Relaxed structures: I41/amd TiO2(101) on Immm CsS(101)

4 cells of TiO2(101) on 2 of CsS(101), with [010] along [010]; the film is strained by +0.2% and −3.2% in the plane and +1.7% along its normal. The learned potential PET-MAD placed the film on the substrate, for up to three pairs of terminations. DFT then relaxed up to 6 Å on each side of the interface, with the rest of the substrate held and the rest of the film rigid, and the same atoms of each slab alone.

The interface (20 Cs, 96 O, 20 S and 48 Ti atoms), relaxed in r2SCAN+rVV10:
184
Lattice="4.2618 5.9651 0 -8.349 5.9651 0 0 0 56" pbc="T T F"
Cs -6.675 4.771 7.608
Cs -0.369 4.771 7.608
S 1.467 2.15 8.726
S -3.601 3.867 8.711
S 2.705 3.867 8.711
S -0.577 8.115 8.726
Cs -1.696 1.216 9.879
Cs -3.74 7.181 9.879
Cs -4.605 3.295 11.974
Cs 1.7 3.295 11.974
S -1.478 2.35 13.157
S -4.746 6.602 13.157
S 1.559 6.602 13.157
S -3.522 8.315 13.157
Cs -7.921 5.659 14.333
Cs -1.615 5.659 14.333
Cs -2.521 1.801 16.426
Cs -4.564 7.766 16.426
S 0.61 0.858 17.601
S -2.658 5.11 17.601
S 3.648 5.11 17.601
S -1.434 6.823 17.601
Cs -5.832 4.167 18.776
Cs 0.473 4.167 18.776
Cs -0.432 0.309 20.87
Cs -2.476 6.274 20.87
S -0.569 3.618 22.045
S -5.651 5.331 22.045
S 0.655 5.331 22.045
S -2.613 9.583 22.045
Cs -5.757 8.603 22.348
Cs -3.708 2.664 23.09
S -5.235 9.773 25.303
Cs -6.396 4.899 25.452
Cs -3.332 7.073 25.611
Cs -0.135 4.732 25.652
Cs -1.291 1.066 26.32
S -3.363 3.793 26.416
S -0.313 8.07 26.367
S -6.326 8.413 26.434
O 1.088 5.889 28.246
O -4.051 7.5 28.245
O -0.939 3.037 28.28
O -2.021 10.433 28.339
O -1.774 5.788 28.62
O -7.037 7.177 28.835
Ti -5.522 8.415 28.838
O -4.878 10.242 28.773
Ti -2.363 3.989 28.958
Ti -0.26 6.93 28.968
O -3.802 2.728 29.138
Ti -3.366 11.356 29.156
O 3.37 6.566 29.728
Ti -0.135 2.352 29.828
O 1.355 3.507 29.801
Ti -5.326 3.807 29.844
O -3.919 5.085 29.75
Ti 1.96 5.292 29.795
Ti -3.279 6.856 29.8
O -1.793 8.02 29.781
O -1.579 3.504 30.59
O 0.42 6.293 30.573
O -4.77 7.855 30.552
O -2.649 10.842 30.685
O 0.098 2.114 31.801
O -5.112 3.661 31.813
O 2.268 5.154 31.795
O -2.98 6.628 31.803
Ti -1.333 3.186 32.519
Ti 0.802 6.158 32.518
Ti -4.441 7.651 32.489
O 1.49 7.92 32.591
Ti -2.317 10.639 32.59
O -0.614 4.923 32.689
O -5.867 6.421 32.661
O -3.74 9.394 32.663
O -2.859 4.27 33.314
O -0.728 7.262 33.308
O -5.989 8.759 33.286
O -3.837 11.725 33.334
Ti 0.96 1.542 33.444
Ti 3.091 4.525 33.444
Ti -2.149 6.016 33.444
Ti -0.018 8.998 33.444
O -0.514 2.584 34.157
O 1.617 5.566 34.157
O -3.623 7.058 34.157
O -1.492 10.04 34.157
O -1.845 5.811 35.369
O -7.084 7.302 35.369
O 0.286 8.793 35.369
O -4.954 10.285 35.369
Ti -0.209 2.378 36.08
Ti 1.922 5.36 36.08
Ti -3.318 6.851 36.08
Ti -1.187 9.834 36.08
O 0.515 4.113 36.232
O -4.724 5.604 36.232
O 2.646 7.095 36.232
O -2.594 8.586 36.232
O -1.734 3.467 36.873
O 0.397 6.45 36.873
O -4.843 7.941 36.873
O -2.712 10.924 36.873
Ti -1.008 5.201 37.022
Ti -6.248 6.692 37.022
Ti 1.123 8.184 37.022
Ti -4.117 9.675 37.022
O 0.627 1.769 37.736
O 2.757 4.751 37.736
O -2.483 6.243 37.736
O -0.352 9.225 37.736
O -0.704 4.996 38.947
O -5.944 6.487 38.947
O 1.427 7.979 38.947
O -3.813 9.47 38.947
Ti 0.931 1.563 39.659
Ti 3.062 4.545 39.659
Ti -2.178 6.037 39.659
Ti -0.047 9.019 39.659
O 1.656 3.298 39.81
O -3.584 4.789 39.81
O 3.787 6.28 39.81
O -1.453 7.771 39.81
O -0.593 2.652 40.451
O 1.538 5.635 40.451
O -3.702 7.126 40.451
O -1.571 10.109 40.451
Ti 0.132 4.386 40.6
Ti -5.108 5.878 40.6
Ti 2.263 7.369 40.6
Ti -2.977 8.86 40.6
O -1.342 5.428 41.314
O -6.582 6.919 41.314
O 0.789 8.41 41.314
O -4.451 9.902 41.314
O 0.437 4.181 42.526
O -4.803 5.672 42.526
O 2.567 7.164 42.526
O -2.672 8.655 42.526
Ti -1.037 5.222 43.237
Ti -6.277 6.713 43.237
Ti 1.094 8.204 43.237
Ti -4.146 9.695 43.237
O -2.443 3.974 43.389
O -0.313 6.957 43.389
O -5.553 8.448 43.389
O -3.422 11.43 43.389
O 0.547 1.839 44.006
O 2.678 4.821 44.006
O -2.562 6.313 44.006
O -0.431 9.295 44.006
Ti 1.247 3.591 44.126
Ti -3.993 5.082 44.126
Ti 3.378 6.574 44.126
Ti -1.862 8.065 44.126
O -0.172 4.603 44.886
O -5.412 6.094 44.886
O 1.959 7.585 44.886
O -3.281 9.076 44.886
O 1.626 3.318 46.053
O -3.614 4.809 46.053
O 3.757 6.301 46.053
O -1.483 7.792 46.053
O -1.31 3.164 46.9
Ti 0.126 4.389 46.938
Ti -5.114 5.88 46.938
O 0.821 6.147 46.9
Ti 2.257 7.372 46.938
O -4.419 7.638 46.9
Ti -2.983 8.863 46.938
O -2.288 10.62 46.9
Ti -2.874 4.279 47.591
Ti -0.743 7.262 47.591
Ti -5.983 8.753 47.591
Ti -3.853 11.736 47.591
O -1.358 5.449 47.88
O -6.598 6.94 47.88
O 0.773 8.432 47.88
O -4.467 9.923 47.88
O 1.038 3.74 48.398
O -4.202 5.231 48.398
O 3.169 6.723 48.398
O -2.071 8.214 48.398

The strained slab of I41/amd TiO2(101) alone (96 O and 48 Ti atoms), relaxed in r2SCAN+rVV10:
144
Lattice="4.2618 5.9651 0 -8.349 5.9651 0 0 0 33.6" pbc="T T F"
O -1.113 3.027 6.735
O 1.018 6.01 6.735
O -4.222 7.501 6.735
O -2.092 10.483 6.735
O -1.825 5.787 7.275
O -7.065 7.279 7.274
O 0.306 8.77 7.274
O -4.934 10.261 7.275
Ti -2.434 3.97 7.538
Ti -0.303 6.952 7.539
Ti -5.543 8.443 7.539
Ti -3.412 11.426 7.538
Ti -0.2 2.374 8.202
O 1.23 3.605 8.229
O -4.009 5.096 8.229
Ti 1.931 5.356 8.202
O 3.361 6.587 8.229
Ti -3.308 6.847 8.203
O -1.878 8.078 8.23
Ti -1.178 9.83 8.202
O -1.703 3.444 9.083
O 0.429 6.428 9.083
O -4.811 7.918 9.083
O -2.68 10.901 9.083
O 0.103 2.159 10.253
O 2.234 5.141 10.253
O -3.006 6.632 10.253
O -0.875 9.615 10.253
Ti -1.314 3.168 11.012
Ti 0.817 6.15 11.012
Ti -4.424 7.641 11.012
Ti -2.292 10.624 11.012
O -0.624 4.927 11.12
O -5.864 6.418 11.121
O 1.507 7.909 11.121
O -3.733 9.4 11.12
O -2.868 4.279 11.778
O -0.737 7.261 11.778
O -5.977 8.752 11.778
O -3.846 11.735 11.778
Ti 0.966 1.539 11.903
Ti 3.097 4.521 11.903
Ti -2.143 6.013 11.903
Ti -0.012 8.995 11.903
O -0.509 2.58 12.617
O 1.622 5.563 12.617
O -3.618 7.054 12.617
O -1.487 10.037 12.617
O -1.839 5.808 13.828
O -7.079 7.299 13.828
O 0.292 8.79 13.828
O -4.948 10.281 13.828
Ti -0.204 2.374 14.539
Ti 1.927 5.357 14.539
Ti -3.313 6.848 14.539
Ti -1.182 9.831 14.539
O 0.521 4.109 14.691
O -4.719 5.6 14.691
O 2.652 7.092 14.691
O -2.588 8.583 14.691
O -1.728 3.464 15.332
O 0.403 6.447 15.332
O -4.837 7.938 15.332
O -2.706 10.92 15.332
Ti -1.003 5.198 15.481
Ti -6.243 6.689 15.481
Ti 1.128 8.18 15.481
Ti -4.112 9.671 15.481
O 0.632 1.765 16.195
O 2.763 4.748 16.195
O -2.477 6.239 16.195
O -0.346 9.222 16.195
O -0.699 4.993 17.406
O -5.939 6.484 17.406
O 1.432 7.975 17.406
O -3.808 9.466 17.406
Ti 0.937 1.559 18.118
Ti 3.068 4.542 18.118
Ti -2.172 6.033 18.118
Ti -0.041 9.016 18.118
O 1.661 3.294 18.27
O -3.579 4.786 18.27
O 3.792 6.277 18.27
O -1.448 7.768 18.27
O -0.588 2.649 18.91
O 1.543 5.632 18.91
O -3.697 7.123 18.91
O -1.566 10.105 18.91
Ti 0.138 4.383 19.06
Ti -5.102 5.874 19.06
Ti 2.269 7.365 19.06
Ti -2.971 8.857 19.06
O -1.337 5.424 19.773
O -6.576 6.916 19.773
O 0.794 8.407 19.773
O -4.446 9.898 19.773
O 0.442 4.178 20.985
O -4.798 5.669 20.985
O 2.573 7.16 20.985
O -2.667 8.652 20.985
Ti -1.032 5.218 21.696
Ti -6.272 6.71 21.696
Ti 1.099 8.201 21.696
Ti -4.141 9.692 21.696
O -2.438 3.971 21.848
O -0.307 6.953 21.848
O -5.547 8.444 21.848
O -3.416 11.427 21.848
O 0.552 1.835 22.465
O 2.683 4.818 22.465
O -2.557 6.309 22.465
O -0.426 9.292 22.465
Ti 1.253 3.588 22.585
Ti -3.987 5.079 22.585
Ti 3.384 6.57 22.585
Ti -1.856 8.061 22.585
O -0.166 4.599 23.345
O -5.406 6.091 23.345
O 1.964 7.582 23.345
O -3.275 9.073 23.345
O 1.631 3.315 24.512
O -3.608 4.806 24.512
O 3.762 6.297 24.512
O -1.478 7.788 24.512
O -1.305 3.161 25.359
Ti 0.132 4.386 25.397
Ti -5.108 5.877 25.397
O 0.826 6.143 25.359
Ti 2.262 7.368 25.397
O -4.414 7.634 25.359
Ti -2.977 8.86 25.397
O -2.283 10.617 25.359
Ti -2.869 4.276 26.05
Ti -0.738 7.258 26.05
Ti -5.978 8.75 26.05
Ti -3.847 11.732 26.05
O -1.352 5.446 26.339
O -6.592 6.937 26.339
O 0.779 8.428 26.339
O -4.461 9.919 26.339
O 1.043 3.737 26.857
O -4.197 5.228 26.857
O 3.174 6.719 26.857
O -2.066 8.21 26.857
